Relaxed structures: amorphous Si48Al29P23 oxide

A learned potential made each cell by melting and quenching, and DFT then relaxed it at 0 K.

A cell of the glass, with its volume free (Al10O67P8Si16), relaxed in r2SCAN+rVV10:
101
Lattice="11.5522 0 0 0 11.5522 0 0 0 11.5522" pbc="T T T"
Al 0.335 2.696 0.114
P 10.911 5.493 0.183
O 9.404 4.957 0.424
O 3.473 7.298 0.609
O 8.071 2.874 0.69
O 0.302 4.475 0.761
Al 4.054 3.9 0.865
O 10.922 6.823 0.888
P 4.888 7.618 1.125
O 5.593 3.31 1.308
Si 11.231 8.433 1.311
O 0.164 1.969 1.674
Si 7.032 3.174 1.923
O 4.828 8.919 1.901
O 5.368 6.44 1.973
O 9.859 8.898 2.008
O 2.913 4.002 2.082
O 0.98 8.457 2.235
O 7.509 4.594 2.668
O 9.836 3.539 2.78
O 5.914 11.532 2.833
O 7.341 1.956 2.974
Si 11.235 2.709 2.999
Al 5.259 9.956 3.223
Si 2.102 4.563 3.345
Al 9.555 9.91 3.342
O 8.393 11.253 3.253
O 1.976 6.135 3.355
P 7.154 0.527 3.532
Al 5.951 5.695 3.539
O 0.719 3.786 3.596
Si 8.942 4.604 3.572
O 9.695 6.027 3.666
Al 1.377 7.686 3.734
O 11.021 10.573 3.929
O 5.417 4.005 3.998
O 6.57 9.221 3.999
O 10.886 1.67 4.186
O 7.185 6.65 4.273
O 8.966 8.53 4.507
O 4.076 10.214 4.48
O 2.962 4.104 4.696
Si 10.021 7.214 4.716
O 11.494 7.676 4.686
Si 7.339 8.125 4.82
Si 11.294 0.275 4.853
O 4.635 6.03 4.851
O 6.939 0.648 5.044
O 8.519 4.082 5.018
O 2.418 8.469 4.966
P 4.4 4.525 5.061
O 1.371 0.399 5.202
P 3.404 9.401 5.573
O 10.498 0.088 6.232
O 9.542 6.841 6.234
O 3.437 1.297 6.274
O 4.639 3.967 6.439
O 7.019 8.273 6.4
P 2.248 0.404 6.468
O 4.384 8.62 6.487
Si 8.716 3.786 6.587
O 2.742 10.431 6.569
Si 6.722 0.409 6.702
O 9.122 2.266 6.761
O 5.828 10.627 6.894
O 10.085 4.612 7.105
Si 5.847 9.055 7.19
Si 9.558 0.821 7.332
O 5.983 1.666 7.285
Al 4.432 2.436 7.294
O 8.142 0.018 7.358
O 7.485 4.344 7.416
P 10.039 6.116 7.508
O 1.472 0.708 7.705
O 11.432 6.558 7.86
O 8.979 6.34 8.566
O 10.359 0.862 8.694
O 3.617 2.658 8.762
O 1.949 4.728 8.837
O 5.989 8.693 8.753
Al 7.612 5.229 8.888
Al 0.358 0.162 8.99
O 0.566 9.952 9.012
Al 0.848 5.959 9.228
O 6.294 6.149 9.469
O 3.936 7.528 9.647
Si 2.71 3.592 9.705
Si 5.539 7.5 9.776
O 8.171 3.996 10.041
O 10.998 5.512 10.23
O 1.478 7.076 10.365
O 1.601 2.737 10.532
Si 0.943 10.057 10.589
O 0.814 0.135 10.72
Si 2.778 7.867 10.729
O 3.712 4.271 10.824
O 2.45 9.436 10.917
O 10.201 2.776 10.967
P 8.982 3.603 11.237
O 5.798 7.835 11.426
O 11.434 9.262 11.517

A cell of the glass, with its volume free (Al10O67P8Si16), relaxed in r2SCAN+rVV10:
101
Lattice="11.2566 0 0 0 11.2566 0 0 0 11.2566" pbc="T T T"
O 7.288 0.568 0.196
O 2.722 2.167 0.215
O 4.816 9.665 0.215
Al 1.295 3.224 0.326
Si 2.383 7.034 0.253
O 11.155 10.035 0.337
O 10.913 2.716 0.538
Si 9.729 3.803 0.483
O 9.304 8.194 0.726
O 8.288 3.439 1.041
O 0.965 6.958 1.016
O 10.256 5.206 1.207
O 3.645 6.959 1.298
Si 10.104 9.511 1.408
O 1.549 4.476 1.497
P 7.62 0.15 1.607
O 8.978 10.687 1.659
Si 0.444 5.606 1.775
Si 4.99 10.053 1.755
O 6.583 10.343 2.054
O 4.073 0.049 2.214
O 7.617 1.276 2.599
Al 8.047 3.033 2.703
O 10.642 8.906 2.749
Si 3.958 7.413 2.846
O 4.572 8.888 2.76
O 4.576 2.269 3.363
O 9.596 3.243 3.432
O 0.386 6.049 3.378
O 6.719 3.841 3.505
O 2.426 7.506 3.452
Si 4.034 0.784 3.663
O 4.847 6.688 3.945
O 2.6 0.831 4.35
Si 5.582 3.099 4.314
P 1.35 6.829 4.309
Al 10.963 9.35 4.355
O 0.25 10.96 4.373
O 5.104 0.02 4.666
O 0.493 2.341 4.811
Si 10.173 2.848 4.865
Si 1.135 0.858 5.03
O 0.638 7.968 5.01
O 7.221 8.01 5.127
O 1.999 5.804 5.228
O 9.422 9.546 5.235
O 6.341 2.046 5.332
O 4.552 3.946 5.275
Al 5.684 7.288 5.371
O 9.336 1.62 5.467
O 10.149 4.233 5.771
P 5.945 0.625 5.884
O 9.525 6.925 5.895
Si 8.585 8.256 5.891
O 7.261 11.085 5.927
Al 9.017 0.016 5.984
O 5.817 5.944 6.46
O 1.249 0.455 6.614
Si 4.874 4.705 6.637
O 4.785 8.332 6.585
Si 10.092 5.587 6.655
Al 1.716 4.957 6.756
O 5.173 0.682 7.129
O 1.528 3.274 7.327
O 0.31 5.796 7.283
O 8.406 8.85 7.4
O 9.978 11.137 7.431
O 3.421 5.042 7.465
O 5.692 3.679 7.64
Si 0.242 0.094 7.841
O 9.012 5.384 7.846
P 4.84 8.342 8.098
O 6.273 8.514 8.647
Si 7.575 9.495 8.606
O 0.346 1.539 8.741
P 1.427 2.619 8.68
O 3.988 9.47 8.666
O 4.422 7.053 8.787
O 0.797 10.167 8.758
O 7.145 10.995 8.834
O 2.822 1.875 8.968
P 6.036 3.804 9.135
Al 3.714 5.544 9.215
O 7.006 4.968 9.376
Si 8.618 5.239 9.364
O 6.726 2.552 9.558
O 1.269 3.619 9.797
O 4.742 4.233 9.828
Al 6.461 0.867 9.935
O 10.715 7.966 9.882
O 8.472 9.129 9.936
O 9.507 4.196 10.146
O 8.602 6.67 10.169
Al 0.623 9.296 10.216
O 4.74 1.081 10.333
Al 3.543 9.682 10.329
P 3.251 1.259 10.385
O 2.541 5.94 10.366
P 9.324 7.97 10.469
O 2.605 11.149 10.508
O 2.235 8.532 10.737

A cell of the glass, with its volume free (Al10O69P8Si17), relaxed in r2SCAN+rVV10:
104
Lattice="11.4548 0 0 0 11.4548 0 0 0 11.4548" pbc="T T T"
Al 8.136 8.347 0.124
O 8.594 9.998 0.089
O 4.609 7.003 0.215
O 0.483 9.364 0.308
Si 3.25 6.114 0.443
O 5.398 2.871 0.486
O 7.622 0.802 0.566
P 10.33 6.293 0.58
O 10.121 0.34 0.705
Al 5.804 1.103 0.698
Al 0.264 11.02 0.736
O 2.168 7.285 0.812
P 8.709 11.263 0.907
O 9.342 7.361 0.96
O 6.751 8.26 1.12
O 4.485 11.407 1.135
O 9.89 3.268 1.379
Si 5.655 7.183 1.422
O 3.65 4.973 1.509
Al 5.193 4.15 1.627
O 6.3 5.676 1.68
O 10.898 5.595 1.844
O 8.571 10.868 2.412
O 0.566 10.867 2.52
O 5.917 1.173 2.576
Si 10.105 4.298 2.639
Si 4.548 0.247 2.724
O 4.908 7.512 2.879
O 8.725 4.887 3.125
O 3.352 1.289 3.215
O 6.078 3.72 3.159
Al 7.081 5.171 3.231
O 8.326 1.796 3.727
Si 8.659 0.235 3.848
Al 6.637 2.181 3.793
O 10.977 3.656 3.805
O 4.827 10.629 3.863
P 0.248 11.068 3.965
O 10.299 0.184 4.188
P 5.465 7.374 4.336
O 6.292 6.105 4.447
O 1.285 0.532 4.613
Si 2.529 1.618 4.554
O 1.849 3.075 4.617
O 6.355 8.527 4.671
O 0.333 9.778 4.831
O 7.698 10.912 4.84
Al 6.096 10.237 5.011
Si 0.367 3.492 5.195
O 5.947 1.758 5.306
O 4.243 7.258 5.254
O 9.259 6.635 5.425
O 3.399 1.431 5.901
O 11.333 2.242 6.142
O 0.315 4.771 6.118
Si 4.858 1.916 6.432
Si 11.326 9.741 6.446
O 10.003 8.84 6.474
O 5.366 10.16 6.59
P 9.483 7.362 6.666
O 4.821 3.532 6.817
Al 3.718 6.907 6.855
O 11.001 11.226 6.895
Si 11.13 1.28 7.415
O 2.061 6.773 7.375
O 1.07 9.23 7.379
O 8.119 7.565 7.453
Al 11.048 5.118 7.654
O 4.7 5.779 7.719
O 10.457 6.767 7.693
O 5.179 1.206 7.816
O 3.634 8.527 7.795
O 9.641 1.592 8.041
O 9.604 4.08 7.976
Si 5.019 9.478 7.962
P 4.49 4.325 8.098
Si 1.985 8.171 8.163
O 2.996 4.033 8.356
O 6.066 8.315 8.441
O 8.048 9.91 8.498
O 0.778 1.42 8.577
P 7.626 8.519 8.628
P 9.114 2.865 8.737
O 7.625 2.77 8.888
O 0.588 4.869 9.027
Si 4.691 0.622 9.231
O 4.73 10.463 9.19
O 5.3 3.96 9.306
O 3.184 1.063 9.506
Si 1.954 4.376 9.62
O 1.741 8.192 9.741
O 7.971 7.782 9.934
Si 1.685 1.465 9.956
O 9.805 2.827 10.157
O 5.771 1.201 10.288
Al 6.403 2.967 10.293
O 1.762 3.011 10.454
O 2.747 5.469 10.502
O 1.171 0.546 11.134
O 9.677 5.232 11.147
O 11.418 6.872 11.143
O 7.631 3.695 11.333
Si 1.143 8.033 11.253
Si 9.197 3.67 11.429

A cell of the glass, with its volume free (Al10O69P8Si17), relaxed in r2SCAN+rVV10:
104
Lattice="11.3017 0 0 0 11.3017 0 0 0 11.3017" pbc="T T T"
O 4.976 8.395 0.061
O 2.494 9.229 0.126
O 0.055 2.082 0.154
O 5.846 5.852 0.351
O 0.973 6.509 0.45
Al 9.652 1.6 0.608
O 0.058 9.148 0.796
Al 10.738 7.337 0.937
Si 5.028 7.073 1.033
O 7.353 11.119 0.979
O 3.537 6.477 1.177
O 3.324 2.421 1.272
Si 1.589 9.328 1.481
Si 2.039 6.501 1.723
O 5.146 0.514 1.863
Si 4.384 1.84 2.318
O 9.421 1.953 2.257
O 1.85 10.655 2.296
Si 6.603 11.206 2.345
O 1.757 7.973 2.365
O 10.466 6.735 2.518
O 5.515 7.517 2.492
O 5.457 3.072 2.646
O 1.793 5.303 2.794
O 6.472 9.804 3.146
O 7.298 0.892 3.409
Si 5.323 8.756 3.546
Si 8.535 1.932 3.583
O 3.639 1.284 3.685
O 7.673 3.386 3.739
O 3.947 9.522 3.671
Al 2.833 10.867 3.743
O 8.225 6.756 3.895
P 6.174 3.584 3.952
Si 9.814 6.796 3.973
O 3.372 3.879 4.074
P 2.531 5.135 4.19
O 5.967 5.072 4.159
O 3.183 6.381 4.6
O 10.338 8.166 4.68
Al 6.828 6.45 4.795
O 9.318 1.826 4.937
Al 3.819 2.479 5.043
O 5.712 7.909 4.966
O 5.568 2.796 5.108
O 1.393 4.609 5.144
O 10.309 5.64 5.084
O 1.931 11.111 5.162
O 10.016 10.522 5.716
Si 0.242 5.277 6.029
Si 9.925 9.006 5.974
Al 9.963 0.868 6.205
O 2.824 2.064 6.324
Si 1.757 0.843 6.389
O 0.271 1.374 6.539
O 7.332 6.329 6.527
O 8.421 8.562 6.491
Al 4.966 8.212 6.584
O 4.041 9.63 6.631
O 0.946 6.593 6.71
O 6.626 0.323 6.908
O 11.209 4.205 7.239
O 4.02 6.894 7.324
O 10.82 8.467 7.26
P 7.628 7.575 7.372
O 2.211 0.001 7.744
O 9.004 0.909 7.687
O 6.32 8.247 7.73
O 1.905 8.688 7.739
P 0.74 7.715 7.764
Si 3.021 9.943 7.804
P 7.494 0.742 8.008
O 7.099 2.212 8.554
O 9.291 3.639 8.599
P 10.803 3.742 8.65
O 8.456 7.226 8.62
O 2.56 5.319 8.69
P 3.73 6.266 8.658
O 0.155 2.332 8.955
O 5.05 5.64 9.137
O 0.618 7.1 9.126
O 3.793 9.792 9.246
O 7.404 11.199 9.291
Si 8.01 3.104 9.545
O 10.11 9.152 9.603
O 11.253 4.667 9.721
O 3.3 7.304 9.761
O 7.124 4.389 9.937
Si 8.981 8.053 10.009
O 0.76 0.122 10.072
Al 1.363 5.668 10.128
P 0.829 1.629 10.243
O 2.302 2.079 10.238
Si 5.669 4.81 10.424
Si 3.688 8.769 10.467
O 4.67 3.553 10.676
O 7.78 8.858 10.672
Al 10.882 10.227 10.682
O 8.613 2.443 10.834
Al 7.958 10.582 10.796
O 9.601 6.978 11.02
Si 3.145 3.213 11.173
O 2.253 4.506 11.164
O 9.612 11.256 11.231

A cell of the glass, with its volume free (Al10O67P8Si16), relaxed in r2SCAN+rVV10:
101
Lattice="11.6838 0 0 0 11.6838 0 0 0 11.6838" pbc="T T T"
P 2.472 2.699 0.012
O 8.213 3.594 0.197
P 11.641 7.648 0.177
O 5.407 7.987 0.229
O 3.991 2.617 0.253
O 1.957 10.834 0.681
P 7.724 2.342 0.94
Si 5.093 3.647 0.941
O 1.757 2.527 1.311
O 2.436 5.766 1.421
O 6.29 2.703 1.494
O 0.082 7.725 1.616
Si 4.767 8.372 1.716
O 3.2 8.691 1.656
O 8.553 1.896 2.124
O 4.397 4.311 2.243
Al 2.18 9.989 2.228
Si 3.693 5.766 2.438
O 4.819 6.872 2.417
O 5.685 9.444 2.413
O 10.253 0.018 2.945
Al 2.047 2.098 2.999
O 0.655 10.069 3.005
O 7.679 11.294 3.191
Si 8.836 0.675 3.272
O 3.714 1.592 3.324
O 3.196 10.859 3.37
O 0.892 1.009 3.452
Al 6.406 10.28 3.743
Si 0.005 11.368 3.683
O 1.83 3.592 3.946
O 2.945 5.834 3.917
P 3.876 0.272 4.127
O 5.306 11.558 4.421
O 8.879 1.562 4.632
P 2.239 4.771 4.742
O 6.802 9.072 4.935
O 0.881 5.428 5.287
O 3.211 8.672 5.32
O 11.516 11.197 5.265
O 3.161 0.576 5.491
O 3.119 4.49 5.94
Si 8.816 1.215 6.209
Si 6.859 8.193 6.236
O 5.777 7.001 6.437
O 8.275 7.399 6.5
O 1.211 7.585 6.476
O 10.459 8.846 6.458
Al 10.547 10.574 6.506
O 8.966 11.326 6.485
P 2.605 8.373 6.594
P 0.612 6.17 6.657
O 7.437 1.824 6.807
O 10.805 6.298 6.821
Al 3.364 1.451 6.94
O 10.007 2.028 6.999
Si 9.73 7.639 7.115
O 4.913 1.857 7.38
O 2.017 9.668 7.375
O 6.56 9.197 7.547
Al 2.857 4.437 7.682
O 1.338 5.412 7.744
O 3.366 7.633 7.689
O 2.479 2.747 7.847
Al 4.888 6.751 7.842
Si 6.371 1.644 7.99
O 2.364 0.346 8.128
O 4.237 10.447 8.068
O 11.249 10.854 8.098
P 2.762 10.554 8.4
O 6.469 0.073 8.487
O 4.248 5.164 8.474
Si 5.887 10.297 8.484
Si 10.161 2.193 8.603
O 9.644 7.61 8.732
O 0.022 2.4 8.939
Al 1.546 1.768 9.005
O 6.597 2.611 9.246
O 9.26 3.322 9.271
O 9.655 0.814 9.4
O 5.592 7.023 9.505
Si 10.516 11.125 9.481
O 2.411 10.209 9.818
O 5.78 9.673 9.962
O 9.56 9.92 10.021
Si 9.283 8.338 10.123
Al 4.659 5.638 10.209
Al 7.991 2.724 10.262
Si 6.172 8.225 10.548
O 0.086 11.313 10.541
O 2.191 1.683 10.614
O 3.16 6.363 10.637
O 7.766 8.044 10.574
O 0.685 8.782 11.034
O 2.07 4.085 11.088
Si 1.242 10.327 11.078
O 0.582 6.318 11.245
O 10.199 7.644 11.285
O 5.389 4.693 11.444
O 7.642 1.34 11.478
Si 2.053 5.707 11.55

A cell of the glass, with its volume free (Al10O69P8Si17), relaxed in r2SCAN+rVV10:
104
Lattice="11.0899 0 0 0 11.0899 0 0 0 11.0899" pbc="T T T"
Al 0.982 0.343 0.024
O 7.393 9.955 0.119
O 2.737 0.005 0.202
O 7.756 5 0.226
Si 6.148 5.413 0.322
O 1.025 7.26 0.317
O 1.207 2.17 0.527
O 3.358 3.888 0.484
Al 10.443 7.053 0.523
P 9.143 4.471 0.689
O 9.491 8.544 0.848
O 4.948 10.689 1.2
Si 8.328 1.711 1.324
O 9.845 5.621 1.397
P 3.544 0.11 1.485
O 0.488 10.433 1.462
O 9.283 0.509 1.625
Al 2.445 2.854 1.556
O 8.992 3.252 1.61
O 5.67 5.163 1.824
O 3.515 1.529 2.059
Al 9.802 10.007 2.09
O 7.191 1.739 2.472
O 2.805 10.331 2.597
O 1.744 3.601 2.956
O 8.325 9.475 3.069
Si 1.184 10.633 3.052
O 1.015 1.143 3.291
Si 5.72 5.687 3.351
O 5.155 7.228 3.45
O 10.84 9.903 3.597
O 7.307 5.83 3.743
Si 7.45 1.608 4.084
Si 1.401 2.505 4.056
O 9.275 4.199 4.381
O 4.952 4.765 4.382
O 7.04 0.053 4.474
P 7.843 9.821 4.453
O 9.027 1.667 4.58
Si 5.278 8.109 4.782
O 2.792 2.293 4.925
O 6.591 2.653 4.854
Si 8.26 5.317 4.923
O 6.741 8.814 4.893
O 1.61 10.316 4.866
O 3.975 9.01 4.973
O 0.276 2.798 5.161
Si 9.765 2.944 5.297
Al 10.799 9.806 5.446
O 9.189 6.503 5.482
O 8.961 9.845 5.483
Al 5.65 3.871 5.71
Si 2.981 10.04 5.684
O 3.938 0.291 5.767
O 0.151 8.169 5.752
P 3.534 1.727 6.122
O 5.338 7.167 6.116
O 7.31 4.723 6.159
Si 10.394 7.024 6.408
O 4.703 2.55 6.492
O 9.421 3.232 6.841
O 0.365 5.894 6.879
O 3.068 6.612 7.007
O 4.981 4.932 7.123
O 2.278 4.18 7.172
P 4.603 6.365 7.197
O 2.569 9.702 7.205
O 2.568 1.625 7.338
O 11.045 10.351 7.269
Al 8.112 4.03 7.635
Si 1.799 5.66 7.563
O 9.555 7.546 7.746
Si 1.258 9.739 8.164
Si 2.297 2.985 8.255
O 8.733 0.951 8.549
O 8.287 5.547 8.536
O 5.054 6.98 8.513
O 7.238 2.89 8.656
Al 10.242 0.06 8.932
O 0.896 2.916 8.945
O 1.226 8.272 8.856
P 8.966 6.826 8.968
O 3.596 3.192 9.201
O 1.754 5.827 9.172
O 6.39 0.568 9.34
P 7.553 1.532 9.316
O 1.077 10.801 9.36
O 9.638 9.695 9.627
O 7.983 7.777 9.698
O 5.147 9.282 9.814
O 10.068 6.564 9.96
Si 1.8 7.248 10.009
Si 4.857 7.75 9.97
O 5.389 4.455 10.338
O 10.527 1.078 10.37
Al 0.05 2.695 10.407
O 3.335 7.506 10.394
P 4.348 3.291 10.564
O 9.939 3.973 10.577
Si 8.565 9.097 10.609
Al 5.837 10.594 10.704
O 7.867 1.854 10.84
O 4.996 2.031 10.93
O 5.845 6.928 10.982
